Relaxed point defects in Ga2VAsO8 (Amm2)

Each is one defect in a periodic cell, named by the atoms that it adds and removes. Nearby atoms may have rearranged, and its site needn't be the most stable one. Unless it was free, the lattice is the bulk crystal's, which may come from another functional.

One O vacancy (As8Ga16O63V8), relaxed in r2SCAN:
95
Lattice="0 -10.9674 0 6.1417 5.4837 -8.0625 0 0 16.125" pbc="T T T"
O 4.777 -5.484 -6.162
O 4.802 0 -6.205
V 6.13 -5.484 -5.204
V 6.132 0 -5.214
O 6.135 -4.033 -4.194
O 6.141 -1.459 -4.204
O 6.141 1.459 -4.204
O 6.135 4.033 -4.194
Ga 4.63 -2.736 -4.034
Ga 4.63 2.736 -4.034
O 3.08 -6.879 -3.831
O 3.08 -4.088 -3.831
O 3.074 -1.4 -3.826
O 3.074 1.4 -3.826
As 3.089 -5.484 -2.804
As 3.076 0 -2.806
O 4.821 -2.758 -2.109
O 4.821 2.758 -2.109
O 1.695 -5.484 -1.9
O 4.488 -5.484 -1.898
O 1.677 0 -1.908
O 4.474 0 -1.905
Ga 1.52 -5.484 -0.01
Ga 4.635 -5.484 0
Ga 1.514 0 -0.011
Ga 4.626 0 -0.011
O 3.095 -6.83 0.183
O 3.095 -4.137 0.183
O 3.075 -1.347 0.179
O 3.075 1.347 0.179
As 3.079 -2.74 1.215
As 3.079 2.74 1.215
O 1.346 -5.484 1.898
O 4.822 -5.484 1.911
O 1.337 0 1.9
O 4.796 0 1.898
O 1.663 -8.212 2.084
O 1.663 -2.755 2.084
O 4.464 -2.745 2.131
O 4.464 2.745 2.131
V 6.131 0 2.878
V 6.076 -5.484 2.994
O 6.073 -4.009 3.944
O 6.135 -1.445 3.892
O 6.135 1.445 3.892
O 6.073 4.009 3.944
Ga 1.539 -8.245 3.989
Ga 1.539 -2.723 3.989
Ga 4.568 -2.656 4.051
Ga 4.568 2.656 4.051
O 3.05 -6.869 4.223
O 3.05 -4.099 4.223
O 3.04 -1.416 4.207
O 3.04 1.416 4.207
As 3.044 -5.484 5.253
As 2.787 0 5.352
O 1.356 -8.273 5.933
O 1.356 -2.694 5.933
O 4.777 -2.731 5.973
O 4.777 2.731 5.973
O 4.304 0 6.148
O 1.655 -5.484 6.169
O 4.434 -5.484 6.17
V 0.028 -8.242 6.911
V 0.028 -2.726 6.911
V 6.134 -2.745 6.91
V 6.134 2.745 6.91
O 0.073 -9.72 7.912
O 0.008 -6.782 7.907
O 0.008 -4.185 7.907
O 6.136 -4.2 7.913
O 6.136 -1.28 7.894
O 0.073 -1.247 7.912
O 6.136 1.28 7.894
O 6.136 4.2 7.913
Ga 4.624 0 7.982
Ga 1.507 -5.484 8.063
Ga 4.626 -5.484 8.052
O 3.047 -6.844 8.259
O 3.047 -4.123 8.259
O 2.988 -1.33 8.282
O 2.988 1.33 8.282
Ga 1.506 0 8.368
As 3.033 -8.219 9.304
As 3.033 -2.748 9.304
O 1.341 -5.484 9.979
O 1.643 -8.231 10.216
O 1.643 -2.737 10.216
O 4.438 -2.731 10.186
O 1.372 0 10.213
O 4.438 2.731 10.186
Ga 1.489 -8.225 12.112
Ga 1.489 -2.743 12.112
O 1.346 -8.224 14.011
O 1.346 -2.744 14.011
